Relaxed structures from a DFT study of an N vacancy near the interface of SiO2 on GaN(1-100)

They can include metastable forms and reference structures, such as a clean host or a free molecule. Learned potentials proposed many of the starting structures, and made any amorphous part.

A periodic cell (Ga80H4N79O70Si35, charge -4, net moment 1 μB), relaxed in r2SCAN:
268
Lattice="12.7344 0 0 0 10.3688 0 -0.7418 0.9081 25.2844" pbc="T T T"
N 10.874 4.728 0.373
Ga 10.88 2.752 0.577
N 4.566 4.865 0.619
Ga 1.374 8.065 0.628
N 10.793 9.909 0.588
N 1.446 10.055 0.572
Ga 1.388 2.815 0.681
N 7.699 4.631 0.676
N 1.391 4.769 0.655
Ga 7.717 8.035 0.707
Ga 10.912 7.958 0.652
Ga 4.573 2.9 0.814
Ga 4.526 8.088 0.833
N 4.585 10.044 0.833
N 7.666 10.006 0.89
Ga 7.713 2.715 0.952
Ga 12.479 0.255 1.463
N 12.485 2.209 1.527
Ga 12.474 5.44 1.478
Ga 9.329 5.382 1.557
Ga 2.952 5.506 1.618
N 9.323 7.33 1.612
N 12.527 7.387 1.558
Ga 9.325 0.224 1.73
N 2.963 2.249 1.663
N 9.387 2.171 1.707
Ga 6.156 5.443 1.676
N 2.904 7.45 1.675
N 6.143 7.387 1.685
Ga 2.931 0.299 1.754
N 6.095 2.223 1.827
Ga 6.115 0.281 1.861
N 12.487 4.794 3.325
N 12.431 9.958 3.252
Ga 12.498 2.833 3.402
N 2.981 4.815 3.421
N 9.336 4.778 3.404
Ga 12.529 8.022 3.429
Ga 9.36 2.825 3.525
Ga 2.95 2.858 3.505
N 6.149 4.801 3.49
Ga 6.136 8.007 3.548
Ga 9.341 7.986 3.475
Ga 2.9 8.056 3.546
N 9.312 9.939 3.515
N 2.871 10.007 3.548
Ga 6.128 2.851 3.623
N 6.106 9.954 3.618
N 1.343 2.259 4.329
Ga 1.35 5.428 4.349
Ga 10.942 5.433 4.34
Ga 10.958 0.215 4.381
N 4.522 2.187 4.445
N 7.76 2.185 4.438
N 10.946 2.184 4.39
Ga 4.537 5.44 4.417
Ga 7.763 5.423 4.398
N 1.336 7.358 4.404
N 4.526 7.384 4.429
N 7.753 7.367 4.415
N 10.943 7.374 4.37
Ga 1.134 0.238 4.542
Ga 4.467 0.23 4.5
Ga 7.74 0.225 4.468
Ga 1.364 2.813 6.199
Ga 10.941 2.841 6.226
N 4.582 4.742 6.229
N 1.39 4.773 6.185
N 7.773 4.774 6.231
N 10.948 4.801 6.184
Ga 11.002 8.023 6.229
N 10.943 9.958 6.214
Ga 4.53 2.783 6.282
Ga 7.763 2.819 6.274
Ga 4.548 8 6.295
Ga 7.775 8.008 6.266
Ga 1.52 8.174 6.289
N 4.525 9.945 6.307
N 7.753 9.956 6.284
Ga 0.004 0.281 6.907
N 2.935 2.114 7.127
N 12.5 2.26 7.149
Ga -0.177 5.443 7.125
Ga 6.167 5.407 7.148
Ga 9.375 5.422 7.143
N 9.39 7.368 7.15
Ga 9.385 10.594 7.149
N 6.165 2.171 7.167
N 9.355 2.186 7.174
Ga 2.977 5.366 7.153
N -0.14 7.393 7.165
N 6.179 7.356 7.173
Ga 2.742 10.396 7.173
Ga 6.126 10.583 7.172
N 3.05 7.262 7.271
Ga 2.965 2.763 8.937
N -0.185 9.964 8.924
Ga -0.212 2.827 8.96
Ga 6.172 2.817 8.988
Ga 9.357 2.821 9.007
N 2.97 4.723 8.997
N -0.203 4.79 8.986
N 6.185 4.769 8.998
N 9.369 4.773 8.995
Ga -0.15 8.03 9
Ga 6.158 7.989 9.011
Ga 9.391 8.009 8.976
N 6.168 9.939 9.005
N 9.364 9.961 8.993
Ga 2.993 7.978 9.078
N 3.008 9.911 9.088
N 1.372 2.143 9.859
N 4.582 2.15 9.875
N 10.944 2.187 9.937
Ga 1.387 5.43 9.898
Ga 4.565 5.406 9.877
Ga 7.783 5.391 9.923
Ga 10.955 5.41 9.927
N 7.789 7.342 9.876
N 10.977 7.36 9.937
Ga 1.381 10.541 9.896
Ga 4.578 10.561 9.931
Ga 7.759 10.607 9.872
Ga 10.991 10.594 9.851
N 7.754 2.195 9.958
N 4.591 7.35 10.026
N 1.409 7.367 10.075
Ga 1.389 2.846 11.613
Ga 7.793 8.02 11.649
Ga 4.563 2.826 11.651
N 1.373 4.808 11.728
N 4.581 4.779 11.7
Ga 10.981 7.999 11.741
N 10.97 9.945 11.707
N 7.74 9.966 11.692
Ga 7.728 2.822 11.803
Ga 10.955 2.835 11.752
N 7.802 4.766 11.807
N 10.922 4.785 11.803
N 1.396 9.917 11.764
N 4.567 9.941 11.779
Ga 4.595 8.002 11.868
Ga 1.429 7.99 11.972
N 2.96 2.212 12.53
N -0.154 2.13 12.621
N 9.354 2.138 12.646
Ga 9.355 10.572 12.572
N 6.105 2.131 12.744
Ga -0.198 5.354 12.737
Ga 2.995 5.413 12.651
Ga 6.164 5.365 12.652
N 6.286 7.323 12.663
N 9.351 7.415 12.666
Ga -0.187 10.524 12.674
Ga 6.161 10.531 12.689
Ga 2.969 10.59 12.713
Ga 9.362 5.432 12.789
N -0.229 7.308 12.917
N 3.165 7.348 13.186
H 9.384 2.416 13.628
Si 0.046 2.753 14.229
Si 2.898 2.858 14.154
O 2.884 4.445 14.168
O 6.002 4.413 14.213
O 6.154 9.54 14.244
O 9.225 9.775 14.197
H 2.876 10.3 14.204
Si 5.756 2.839 14.319
O -0.199 4.332 14.27
Si 6.426 7.964 14.292
Si 9.264 8.178 14.258
O -0.224 9.613 14.286
Si 12.175 8.064 14.497
O 9.448 5.017 14.596
O 1.512 2.303 14.803
O 4.275 2.362 14.843
Si 3.693 7.459 14.91
O 7.887 7.61 14.937
O 10.638 7.739 14.976
O 11.663 1.923 15.071
O 5.283 7.102 15.053
O 6.67 2.16 15.445
O 3.696 8.907 15.719
O 0.205 7.382 15.759
O 2.924 6.432 15.91
Si 9.354 4.718 16.158
Si 11.377 2.315 16.594
O 10.368 3.542 16.626
O 7.896 4.159 16.571
Si 7.267 2.712 16.82
O 8.266 1.501 17.135
O 9.631 5.889 17.244
O 0.033 2.764 17.277
Si 3.917 9.178 17.302
O 10.802 1.058 17.442
Si 0.125 7.601 17.363
Si 2.823 6.438 17.523
O 0.419 9.184 17.572
O 2.823 10.319 17.684
O 1.272 6.615 17.964
O 3.651 7.741 18.027
O 5.308 9.655 18.02
O 6.284 2.919 18.074
Si 9.372 1.111 18.197
O 3.449 5.129 18.238
O 11.509 7.305 18.191
Si 1.45 10.011 18.483
Si 10.137 6.56 18.61
Si 0.431 2.532 18.817
O 9.015 10.066 18.813
O 0.818 0.992 19.062
O 1.646 3.491 19.136
O 8.958 7.546 19.113
O 9.405 2.281 19.322
O 4.141 2.795 19.397
Si 3.112 4.029 19.385
Si 5.731 2.557 19.533
Si 5.634 9.849 19.622
O 1.825 9.033 19.687
O 11.953 2.966 19.772
Si 8.565 8.921 19.839
O 6.037 1.021 19.89
O 10.434 5.624 19.924
O 6.949 8.982 20.054
Si 10.59 2.417 20.424
O 4.316 9.534 20.531
O 6.377 3.447 20.724
Si 2.904 8.764 20.839
O 10.889 0.914 20.901
O 3.141 4.643 20.867
O 3.267 7.207 20.866
O 8.152 5.348 21.119
O 5.462 5.848 21.205
O 9.435 9.104 21.203
Si 9.755 5.11 21.32
O 10.082 3.523 21.475
Si 6.679 4.815 21.537
Si 3.866 5.899 21.548
O 12.061 9.011 21.766
Si 10.717 9.934 21.787
O 2.062 9.139 22.148
O 10.342 5.807 22.679
Si 0.58 9.311 22.803
O 6.687 4.685 23.144
O 3.451 5.847 23.11
O 0.319 10.901 23.088
O 10.502 10.494 23.265
O 2.619 0.922 23.818
O 8.158 11.073 23.771
O 8.248 6.603 23.876
O 5.393 11.105 23.876
Si 9.853 6.496 24.097
O 5.615 6.821 24.071
Si 6.885 5.864 24.248
O 0.536 8.449 24.151
Si 9.687 1.068 24.266
Si 1.087 1.313 24.264
O 10.027 2.636 24.32
O 0.771 2.878 24.336
O 10.383 7.976 24.323
Si 4.032 6.66 24.386
Si 6.826 1.194 24.546
Si 4.002 1.331 24.521
O 4.052 2.929 24.535
O 3.495 8.15 24.512
H 7.011 8.739 24.478
O 6.926 2.768 24.655
H 0.684 6.029 24.98

A periodic cell (Ga80H4N79O70Si35, charge -4, net moment 1 μB), relaxed in r2SCAN:
268
Lattice="12.7344 0 0 0 10.3688 0 -0.7418 0.9081 25.2844" pbc="T T T"
N 10.881 4.702 0.372
Ga 10.895 2.727 0.586
N 1.396 4.737 0.648
N 4.578 4.842 0.61
Ga 10.917 7.934 0.642
Ga 1.383 8.031 0.609
N 10.808 9.885 0.595
N 1.46 10.024 0.555
Ga 1.398 2.785 0.679
N 7.707 4.61 0.678
Ga 7.729 8.018 0.705
Ga 4.585 2.879 0.811
Ga 4.542 8.065 0.808
N 4.616 10.019 0.805
N 7.684 9.99 0.893
Ga 7.727 2.695 0.961
Ga 12.5 0.225 1.466
N 12.501 2.175 1.533
Ga 12.48 5.402 1.474
N 12.53 7.352 1.535
Ga 9.337 5.363 1.557
Ga 2.96 5.468 1.606
N 9.332 7.312 1.614
N 2.92 7.41 1.638
Ga 9.344 0.203 1.742
Ga 2.962 0.272 1.71
N 2.975 2.22 1.659
N 9.402 2.152 1.716
Ga 6.164 5.427 1.672
N 6.152 7.371 1.679
N 6.105 2.204 1.829
Ga 6.127 0.26 1.86
N 12.484 4.737 3.317
N 12.455 9.926 3.258
Ga 12.523 2.772 3.418
N 2.991 4.765 3.409
N 9.341 4.764 3.406
Ga 12.527 7.984 3.398
Ga 2.948 2.806 3.513
Ga 9.376 2.811 3.531
N 6.153 4.792 3.489
Ga 2.919 8.013 3.499
Ga 6.142 7.998 3.543
Ga 9.35 7.973 3.477
N 9.339 9.927 3.534
N 2.943 9.961 3.478
Ga 6.136 2.841 3.622
N 6.124 9.946 3.625
Ga 1.351 5.368 4.314
Ga 10.951 5.412 4.34
N 1.343 7.271 4.306
Ga 10.998 0.2 4.402
N 1.355 2.156 4.369
N 7.77 2.183 4.442
N 10.958 2.164 4.402
Ga 4.536 5.434 4.406
Ga 7.767 5.418 4.397
N 4.528 7.378 4.42
N 7.757 7.363 4.415
N 10.952 7.358 4.372
Ga 4.475 0.225 4.496
Ga 7.757 0.222 4.472
N 4.533 2.183 4.454
Ga 1.242 10.424 4.527
Ga 1.42 8.187 6.121
Ga 1.366 2.813 6.21
Ga 10.949 2.834 6.234
N 1.376 4.774 6.171
N 4.568 4.785 6.231
N 7.766 4.785 6.234
N 10.943 4.798 6.186
Ga 11.003 8.037 6.229
Ga 4.543 2.826 6.279
Ga 7.767 2.826 6.276
Ga 4.508 8.036 6.281
Ga 7.763 8.02 6.263
N 4.45 9.983 6.321
N 7.755 9.969 6.294
N 11.026 9.98 6.251
Ga 0.092 0.284 7.123
Ga 2.946 5.426 7.13
Ga 6.159 5.437 7.143
Ga 9.372 5.435 7.14
Ga -0.184 5.453 7.118
N 9.383 7.386 7.147
N 2.964 2.215 7.153
N 6.165 2.191 7.167
N 9.358 2.194 7.18
N 12.504 2.266 7.168
N -0.148 7.407 7.162
N 2.959 7.352 7.214
N 6.149 7.388 7.163
Ga 2.677 10.571 7.245
Ga 6.099 10.602 7.166
Ga 9.412 10.602 7.152
Ga 2.963 2.832 8.959
Ga 6.167 2.843 8.987
Ga 9.352 2.839 9.011
Ga -0.218 2.854 8.976
N -0.211 4.815 8.989
N 2.958 4.79 8.986
N 6.174 4.797 8.993
N 9.36 4.791 8.994
Ga -0.162 8.037 9.011
Ga 6.143 8.019 9.003
Ga 9.382 8.026 8.976
N -0.212 9.966 9.035
N 6.154 9.969 9.003
N 9.357 9.979 9.001
Ga 2.962 8.021 9.05
N 2.995 9.949 9.111
N 1.373 2.175 9.87
N 4.576 2.186 9.88
Ga 4.558 5.445 9.871
Ga 7.774 5.414 9.92
Ga 10.943 5.427 9.932
Ga 1.375 5.465 9.903
N 7.773 7.366 9.87
N 10.963 7.375 9.945
Ga 1.378 10.568 9.947
Ga 4.57 10.593 9.939
Ga 7.747 10.63 9.87
Ga 10.958 10.615 9.901
N 7.747 2.218 9.959
N 10.935 2.21 9.951
N 4.566 7.387 10.004
N 1.401 7.399 10.083
Ga 1.382 2.874 11.625
Ga 7.78 8.044 11.646
Ga 4.558 2.856 11.657
N 1.362 4.836 11.731
N 4.571 4.81 11.694
N 7.729 9.991 11.694
N 10.947 9.966 11.749
Ga 7.719 2.845 11.803
Ga 10.944 2.857 11.766
N 7.792 4.789 11.805
N 10.912 4.807 11.81
Ga 10.966 8.019 11.751
N 1.391 9.943 11.806
N 4.557 9.969 11.784
Ga 4.578 8.031 11.854
Ga 1.42 8.015 11.986
N 2.956 2.241 12.538
N -0.159 2.154 12.628
Ga 2.985 5.439 12.647
Ga 6.154 5.391 12.647
Ga 9.332 10.596 12.6
N 6.096 2.155 12.745
N 9.34 2.163 12.658
Ga -0.209 5.378 12.743
N 6.267 7.348 12.653
N 9.333 7.435 12.67
Ga -0.201 10.545 12.703
Ga 2.969 10.619 12.736
Ga 6.151 10.554 12.693
Ga 9.35 5.452 12.793
N -0.243 7.33 12.926
N 3.145 7.374 13.179
H 9.364 2.451 13.637
Si 0.042 2.778 14.235
Si 2.896 2.888 14.161
O 6.002 4.439 14.21
O 2.882 4.475 14.167
O 6.138 9.558 14.246
O 9.19 9.791 14.219
H 2.902 10.345 14.23
Si 5.755 2.866 14.319
O -0.206 4.356 14.277
Si 6.406 7.981 14.286
Si 9.241 8.194 14.264
O -0.234 9.627 14.312
Si 12.157 8.079 14.508
O 9.445 5.021 14.598
O 1.51 2.334 14.81
O 4.275 2.397 14.852
Si 3.673 7.474 14.903
O 7.864 7.616 14.934
O 5.261 7.114 15.04
O 10.617 7.756 14.98
O 11.661 1.935 15.067
O 6.677 2.181 15.435
O 3.68 8.917 15.719
O 0.181 7.383 15.768
O 2.902 6.446 15.9
Si 9.358 4.721 16.16
Si 11.37 2.308 16.593
O 10.368 3.54 16.629
O 7.902 4.163 16.582
Si 7.262 2.72 16.82
O 8.242 1.495 17.147
O 9.646 5.892 17.243
O 0.03 2.739 17.281
Si 3.913 9.175 17.301
O 10.784 1.047 17.426
Si 0.117 7.605 17.371
Si 2.812 6.438 17.514
O 0.418 9.187 17.574
O 2.825 10.319 17.695
O 1.264 6.616 17.964
O 3.649 7.734 18.021
O 5.31 9.645 18.011
O 6.266 2.934 18.063
Si 9.36 1.099 18.193
O 3.437 5.12 18.217
O 11.505 7.317 18.209
Si 1.451 10.005 18.491
Si 10.138 6.556 18.617
Si 0.429 2.52 18.822
O 9.018 10.048 18.806
O 0.822 0.983 19.081
O 1.639 3.486 19.131
O 8.95 7.53 19.122
O 9.402 2.264 19.322
O 4.136 2.791 19.395
Si 3.106 4.026 19.371
Si 5.726 2.555 19.523
Si 5.635 9.847 19.611
O 1.826 9.013 19.683
O 11.948 2.955 19.772
Si 8.563 8.911 19.839
O 6.042 1.019 19.867
O 10.438 5.611 19.923
O 6.947 8.98 20.052
Si 10.586 2.402 20.424
O 4.315 9.542 20.52
O 6.381 3.433 20.717
O 3.136 4.649 20.849
Si 2.912 8.759 20.834
O 10.889 0.903 20.906
O 3.291 7.209 20.87
O 8.157 5.335 21.119
O 5.471 5.831 21.199
O 9.432 9.096 21.202
Si 9.759 5.095 21.318
O 10.077 3.507 21.474
Si 6.685 4.798 21.534
Si 3.876 5.888 21.541
O 12.065 8.996 21.751
Si 10.72 9.919 21.786
O 2.068 9.132 22.14
O 10.352 5.787 22.676
Si 0.584 9.294 22.789
O 6.689 4.659 23.14
O 3.462 5.82 23.102
O 0.331 10.884 23.074
O 10.519 10.469 23.271
O 2.637 0.911 23.803
O 8.179 11.055 23.775
O 8.255 6.571 23.873
O 5.421 11.098 23.858
Si 9.86 6.47 24.094
O 5.628 6.797 24.068
O 0.537 8.423 24.131
Si 6.893 5.834 24.248
Si 9.707 1.047 24.272
Si 1.101 1.291 24.251
O 10.05 2.613 24.326
O 0.783 2.855 24.332
O 10.381 7.953 24.314
Si 4.043 6.635 24.376
Si 6.848 1.179 24.547
Si 4.026 1.316 24.501
O 4.072 2.914 24.528
O 3.512 8.129 24.487
H 7.024 8.721 24.476
O 6.952 2.753 24.662
H 0.686 5.994 24.971

A periodic cell (Ga80H4N79O70Si35, charge -3), relaxed in r2SCAN:
268
Lattice="12.7344 0 0 0 10.3688 0 -0.7418 0.9081 25.2844" pbc="T T T"
N 10.872 4.737 0.385
Ga 10.873 2.762 0.577
N 4.556 4.871 0.63
Ga 1.369 8.08 0.634
N 10.795 9.919 0.602
N 1.434 10.069 0.596
Ga 1.381 2.83 0.689
N 7.694 4.639 0.682
N 1.385 4.784 0.665
Ga 7.71 8.04 0.704
Ga 10.911 7.968 0.66
Ga 4.564 2.908 0.821
Ga 4.518 8.093 0.842
Ga 7.703 2.723 0.945
N 7.655 10.01 0.893
N 4.564 10.051 0.86
Ga 12.47 0.27 1.474
N 12.476 2.225 1.539
Ga 12.469 5.457 1.48
Ga 9.324 5.387 1.554
Ga 2.947 5.52 1.623
N 9.318 7.335 1.613
N 12.527 7.405 1.582
Ga 9.31 0.232 1.72
N 9.377 2.178 1.706
N 2.954 2.261 1.68
Ga 6.152 5.447 1.675
N 6.136 7.391 1.688
N 2.893 7.465 1.698
Ga 2.913 0.311 1.776
N 6.088 2.23 1.832
Ga 6.11 0.29 1.859
N 12.496 4.829 3.34
N 12.438 9.98 3.282
Ga 12.484 2.868 3.399
N 2.964 4.844 3.437
N 9.334 4.783 3.406
Ga 12.525 8.039 3.446
Ga 9.35 2.831 3.519
Ga 2.946 2.886 3.51
N 6.143 4.806 3.494
Ga 6.135 8.009 3.544
Ga 9.333 7.985 3.469
N 9.297 9.938 3.502
Ga 6.125 2.856 3.624
Ga 2.899 8.069 3.56
N 2.839 10.026 3.596
N 6.098 9.957 3.614
N 1.332 2.295 4.329
Ga 10.935 5.436 4.344
Ga 10.924 0.222 4.358
N 4.514 2.194 4.448
N 7.755 2.184 4.439
N 10.94 2.189 4.385
Ga 4.536 5.442 4.421
Ga 7.759 5.423 4.398
Ga 1.347 5.47 4.377
N 4.524 7.387 4.431
N 7.749 7.367 4.415
N 10.938 7.377 4.372
Ga 4.474 0.24 4.495
Ga 7.731 0.225 4.463
Ga 1.117 0.328 4.527
N 1.337 7.432 4.479
Ga 1.365 2.821 6.201
Ga 10.941 2.832 6.223
N 4.579 4.732 6.235
N 1.39 4.777 6.199
N 7.774 4.768 6.23
N 10.95 4.788 6.188
Ga 10.983 8.005 6.226
N 10.893 9.94 6.185
Ga 4.526 2.772 6.287
Ga 7.763 2.816 6.271
Ga 4.575 7.977 6.293
Ga 7.777 7.998 6.264
N 4.577 9.923 6.289
N 7.753 9.946 6.276
Ga 1.508 8.147 6.379
Ga -0.097 0.247 6.83
N 2.918 2.065 7.124
N 12.514 2.213 7.137
Ga -0.186 5.43 7.135
Ga 9.374 5.408 7.147
Ga 2.851 10.361 7.137
Ga 9.365 10.591 7.147
N 6.165 2.164 7.167
N 9.357 2.18 7.173
Ga 2.983 5.36 7.161
Ga 6.172 5.391 7.153
N 6.188 7.339 7.179
N -0.158 7.379 7.176
N 9.387 7.354 7.151
Ga 6.15 10.578 7.176
N 3.059 7.261 7.272
N -0.153 9.968 8.844
Ga 2.971 2.749 8.936
Ga -0.204 2.807 8.953
Ga 6.179 2.808 8.991
Ga 9.361 2.813 9.008
N 2.977 4.712 8.995
N -0.198 4.769 8.985
N 6.191 4.759 9.002
N 9.375 4.764 8.997
Ga -0.146 8.023 9.004
Ga 6.168 7.978 9.014
Ga 9.396 7.997 8.975
N 6.178 9.929 9.003
N 9.374 9.95 8.983
Ga 3.004 7.969 9.087
N 3.016 9.909 9.053
Ga 11.01 10.587 9.818
N 1.378 2.133 9.855
N 4.587 2.141 9.872
N 10.954 2.175 9.925
Ga 1.391 5.419 9.896
Ga 4.573 5.394 9.88
Ga 7.79 5.38 9.929
Ga 10.961 5.4 9.927
N 7.797 7.331 9.873
N 10.988 7.354 9.932
Ga 1.394 10.538 9.878
Ga 4.586 10.555 9.925
Ga 7.769 10.598 9.871
N 7.761 2.186 9.957
N 4.596 7.341 10.025
N 1.416 7.362 10.073
Ga 1.395 2.84 11.612
Ga 7.801 8.011 11.647
Ga 4.57 2.817 11.653
Ga 10.964 2.826 11.746
N 1.38 4.802 11.723
N 4.587 4.771 11.699
Ga 10.99 7.988 11.74
N 1.401 9.907 11.736
N 10.99 9.936 11.67
N 7.749 9.956 11.683
Ga 7.735 2.812 11.805
N 7.81 4.755 11.808
N 10.929 4.777 11.797
N 4.569 9.931 11.765
Ga 4.604 7.994 11.867
Ga 1.436 7.982 11.979
N 2.964 2.202 12.523
Ga 9.372 10.561 12.55
N -0.148 2.122 12.613
N 9.366 2.126 12.634
N 6.112 2.121 12.74
Ga -0.191 5.345 12.736
Ga 3.002 5.399 12.652
Ga 6.171 5.355 12.655
N 6.291 7.313 12.653
N 9.36 7.406 12.656
Ga -0.178 10.52 12.657
Ga 6.168 10.525 12.68
Ga 2.972 10.584 12.701
Ga 9.371 5.423 12.791
N -0.22 7.3 12.911
N 3.157 7.343 13.166
H 9.401 2.394 13.619
Si 0.048 2.742 14.228
Si 2.9 2.844 14.153
O 2.888 4.432 14.165
O 6.001 4.4 14.208
Si 9.271 8.172 14.249
O 6.153 9.533 14.229
O 9.242 9.768 14.172
H 2.86 10.27 14.184
Si 5.76 2.826 14.322
O -0.189 4.322 14.261
Si 6.426 7.958 14.283
O -0.22 9.608 14.262
Si 12.181 8.062 14.493
O 9.464 5.019 14.591
O 1.515 2.286 14.793
O 4.277 2.342 14.832
Si 3.687 7.46 14.904
O 7.89 7.608 14.923
O 5.275 7.093 15.028
O 10.645 7.733 14.965
O 11.661 1.919 15.067
O 6.668 2.15 15.451
O 3.701 8.908 15.708
O 0.212 7.388 15.754
O 2.916 6.432 15.894
Si 9.363 4.718 16.156
O 7.902 4.154 16.545
Si 11.381 2.312 16.595
O 10.383 3.548 16.623
Si 7.27 2.714 16.823
O 8.266 1.503 17.14
O 9.624 5.89 17.244
O 0.044 2.751 17.27
Si 3.916 9.177 17.296
O 10.8 1.059 17.441
Si 0.124 7.602 17.362
Si 2.819 6.435 17.512
O 0.415 9.184 17.57
O 2.817 10.315 17.673
O 1.27 6.613 17.954
O 3.651 7.736 18.012
O 5.305 9.656 18.015
O 6.295 2.943 18.079
Si 9.373 1.114 18.203
O 3.447 5.125 18.222
O 11.504 7.305 18.179
Si 1.449 10.008 18.482
Si 10.133 6.564 18.609
Si 0.436 2.528 18.815
O 9.02 10.068 18.818
O 0.821 0.988 19.067
O 1.651 3.486 19.135
O 8.955 7.549 19.112
O 9.407 2.285 19.326
O 4.151 2.808 19.405
Si 3.113 4.035 19.38
Si 5.74 2.568 19.536
Si 5.633 9.858 19.616
O 1.827 9.025 19.682
O 11.954 2.965 19.764
Si 8.561 8.923 19.84
O 6.047 1.028 19.876
O 10.436 5.634 19.926
O 6.944 8.988 20.053
Si 10.593 2.424 20.426
O 4.311 9.559 20.526
O 6.385 3.447 20.737
Si 2.904 8.783 20.842
O 10.887 0.924 20.916
O 3.132 4.666 20.856
O 3.282 7.232 20.892
O 8.155 5.356 21.127
O 5.464 5.848 21.215
O 9.43 9.107 21.206
Si 9.759 5.118 21.321
O 10.091 3.533 21.478
Si 6.684 4.819 21.542
Si 3.867 5.907 21.551
O 12.057 9.018 21.778
Si 10.71 9.939 21.791
O 2.055 9.168 22.147
O 10.337 5.815 22.688
Si 0.576 9.324 22.809
O 3.452 5.844 23.116
O 0.301 10.911 23.111
O 6.696 4.701 23.154
O 10.49 10.488 23.276
O 2.602 0.918 23.842
O 8.152 11.078 23.788
O 8.247 6.629 23.898
O 5.373 11.099 23.899
Si 9.854 6.507 24.101
O 5.608 6.835 24.089
O 0.542 8.463 24.163
Si 9.684 1.072 24.27
Si 1.073 1.323 24.279
O 10.025 2.64 24.328
Si 6.883 5.881 24.251
O 10.4 7.978 24.343
O 0.764 2.889 24.353
Si 4.022 6.663 24.39
Si 6.812 1.196 24.548
Si 3.985 1.333 24.538
O 4.035 2.93 24.548
O 3.475 8.149 24.529
H 7.004 8.751 24.476
O 6.905 2.771 24.655
H 0.68 6.039 24.987
